Relaxed structures: LaSe2

In LaSe2, every La atom was replaced by Sc or Lu. Each began in the structure of LaSe2, and the atoms and the lattice relaxed within its symmetry.

LaSe2 (Pma2), relaxed in r2SCAN (VASP):
{"group": "Pma2", "cell": {"a": 8.521, "b": 4.274, "c": 8.647}, "sites": [["La", "2a", 0, 0, 0.9995], ["La", "2c", 0.25, 0.4622, 0.4467], ["Se", "2a", 0, 0, 0.3579], ["Se", "2b", 0, 0.5, 0.7278], ["Se", "2c", 0.25, 0.4897, 0.0903], ["Se", "2c", 0.25, 0.8878, 0.724]]}

LaSe2 (Pma2), relaxed in PBEsol (VASP):
{"group": "Pma2", "cell": {"a": 8.391, "b": 4.196, "c": 8.524}, "sites": [["La", "2a", 0, 0, 0.9999], ["La", "2c", 0.25, 0.4693, 0.4473], ["Se", "2a", 0, 0, 0.3594], ["Se", "2b", 0, 0.5, 0.7266], ["Se", "2c", 0.25, 0.4922, 0.0887], ["Se", "2c", 0.25, 0.9065, 0.7245]]}

ScSe2 (Pmmn), unstable to distortion according to a learned potential, relaxed in r2SCAN (VASP) (doubtful: the cell's symmetry or starting geometry may have kept it from a lower structure):
{"group": "Pmmn", "origin": 2, "cell": {"a": 3.936, "b": 3.94, "c": 7.904}, "sites": [["Sc", "2a", 0.25, 0.25, 0.273], ["Se", "2a", 0.25, 0.25, 0.6265], ["Se", "2b", 0.25, 0.75, 0]]}

ScSe2 (started in Pmmn), unstable to distortion according to a learned potential, relaxed in PBEsol (VASP):
{"group": "P4/nmm", "origin": 2, "cell": {"a": 3.886, "c": 7.821}, "sites": [["Sc", "2c", 0.25, 0.25, 0.2281], ["Se", "2b", 0.25, 0.75, 0.5], ["Se", "2c", 0.25, 0.25, 0.8735]]}

LuSe2 (Pma2), relaxed in r2SCAN (VASP):
{"group": "Pma2", "cell": {"a": 8.162, "b": 4.006, "c": 8.139}, "sites": [["Lu", "2a", 0, 0, 0.998], ["Lu", "2c", 0.25, 0.465, 0.45], ["Se", "2a", 0, 0, 0.3531], ["Se", "2b", 0, 0.5, 0.7269], ["Se", "2c", 0.25, 0.4906, 0.0958], ["Se", "2c", 0.25, 0.92, 0.7226]]}

LuSe2 (Pma2), relaxed in PBEsol (VASP):
{"group": "Pma2", "cell": {"a": 7.993, "b": 3.954, "c": 8.072}, "sites": [["Lu", "2a", 0, 0, 0.9968], ["Lu", "2c", 0.25, 0.4824, 0.4517], ["Se", "2a", 0, 0, 0.353], ["Se", "2b", 0, 0.5, 0.7246], ["Se", "2c", 0.25, 0.4961, 0.0958], ["Se", "2c", 0.25, 0.9599, 0.7244]]}

ScSe2 (Pma2), held on the lattice of LaSe2, relaxed in r2SCAN (VASP):
{"group": "Pma2", "cell": {"a": 8.516, "b": 4.276, "c": 8.646}, "sites": [["Sc", "2a", 0, 0, 0.0642], ["Sc", "2c", 0.25, 0.3608, 0.4738], ["Se", "2a", 0, 0, 0.3524], ["Se", "2b", 0, 0.5, 0.6862], ["Se", "2c", 0.25, 0.4457, 0.0907], ["Se", "2c", 0.25, 0.8621, 0.679]]}

ScSe2 (Pma2), held on the lattice of LaSe2, relaxed in PBEsol (VASP):
{"group": "Pma2", "cell": {"a": 8.384, "b": 4.201, "c": 8.519}, "sites": [["Sc", "2a", 0, 0, 0.0516], ["Sc", "2c", 0.25, 0.3967, 0.4629], ["Se", "2a", 0, 0, 0.3518], ["Se", "2b", 0, 0.5, 0.6935], ["Se", "2c", 0.25, 0.4643, 0.0997], ["Se", "2c", 0.25, 0.8871, 0.6868]]}
